Relaxed structures: Fm-3m NaBr(100) on Fm-3m SnF3(100)

2 cells of NaBr(100) on 1 of SnF3(100), with [010] along [011]; the film is strained by +4.2% and +4.2% in the plane and −1.5% along its normal. The learned potential PET-MAD placed the film on the substrate, for up to three pairs of terminations. DFT then relaxed up to 6 Å on each side of the interface, with the rest of the substrate held and the rest of the film rigid, and the same atoms of each slab alone.

The interface (14 Br, 30 F, 14 Na and 10 Sn atoms), relaxed in r2SCAN+rVV10:
68
Lattice="6.1395 0 0 0 6.1395 0 0 0 53.76" pbc="T T F"
F 6.086 0.199 7.181
F 1.417 4.397 8.802
F 4.707 4.386 8.837
Sn 3.081 2.627 8.864
Sn 6.131 5.793 9.01
F 1.4 1.028 9.473
F 4.718 1.019 9.51
F 0.011 5.295 10.932
F 3.069 3.047 11.007
Sn 0 0 13.036
F 1.667 1.667 13.036
F 4.472 1.667 13.036
Sn 3.07 3.07 13.036
F 1.667 4.472 13.036
F 4.472 4.472 13.036
F 3.07 3.07 15.019
F 0 0 15.394
Sn 0 0 17.377
F 1.402 1.402 17.377
F 4.737 1.402 17.377
Sn 3.07 3.07 17.377
F 1.402 4.737 17.377
F 4.737 4.737 17.377
F 0 0 19.36
F 3.07 3.07 19.736
Sn 0 0 21.719
F 1.667 1.667 21.719
F 4.472 1.667 21.719
Sn 3.07 3.07 21.719
F 1.667 4.472 21.719
F 4.472 4.472 21.719
F 3.032 3.042 23.727
F 0.572 0.614 23.921
F 4.843 4.856 24.679
F 4.71 1.437 25.527
F 1.385 4.765 25.564
Sn 6.101 0.007 25.691
Sn 3.489 3.489 25.841
F 1.122 1.214 26.687
F 5.118 5.221 27.123
Na 1.547 1.706 28.951
Br 4.632 1.928 28.981
Br 1.762 4.793 29.019
Na 4.766 4.943 29.262
Br 1.617 1.789 31.932
Na 4.684 1.848 31.944
Na 1.671 4.858 31.951
Br 4.738 4.913 32.042
Na 1.641 1.816 34.884
Br 4.71 1.816 34.884
Br 1.641 4.886 34.884
Na 4.71 4.886 34.884
Br 1.641 1.816 37.784
Na 4.71 1.816 37.784
Na 1.641 4.886 37.784
Br 4.71 4.886 37.784
Na 1.641 1.816 40.684
Br 4.71 1.816 40.684
Br 1.641 4.886 40.684
Na 4.71 4.886 40.684
Br 1.639 1.814 43.575
Na 4.724 1.823 43.612
Na 1.654 4.893 43.612
Br 4.709 4.884 43.575
Na 1.646 1.817 46.432
Na 4.715 4.886 46.432
Br 4.713 1.813 46.548
Br 1.643 4.883 46.548

The strained slab of Fm-3m NaBr(100) alone (14 Br and 14 Na atoms), relaxed in r2SCAN+rVV10:
28
Lattice="6.1395 0 0 0 6.1395 0 0 0 30.72" pbc="T T F"
Br 4.708 1.827 6.595
Br 1.638 4.896 6.595
Na 1.639 1.827 6.711
Na 4.709 4.897 6.711
Na 4.707 1.827 9.535
Na 1.637 4.897 9.535
Br 1.636 1.827 9.571
Br 4.705 4.897 9.571
Na 1.634 1.828 12.46
Br 4.704 1.828 12.46
Br 1.634 4.898 12.46
Na 4.704 4.898 12.46
Br 1.634 1.828 15.361
Na 4.704 1.828 15.361
Na 1.634 4.898 15.361
Br 4.704 4.898 15.361
Na 1.634 1.828 18.261
Br 4.704 1.828 18.261
Br 1.634 4.898 18.261
Na 4.704 4.898 18.261
Br 1.633 1.825 21.151
Na 4.718 1.834 21.188
Na 1.648 4.904 21.188
Br 4.703 4.895 21.151
Na 1.639 1.828 24.009
Na 4.709 4.898 24.009
Br 4.707 1.825 24.125
Br 1.637 4.894 24.125
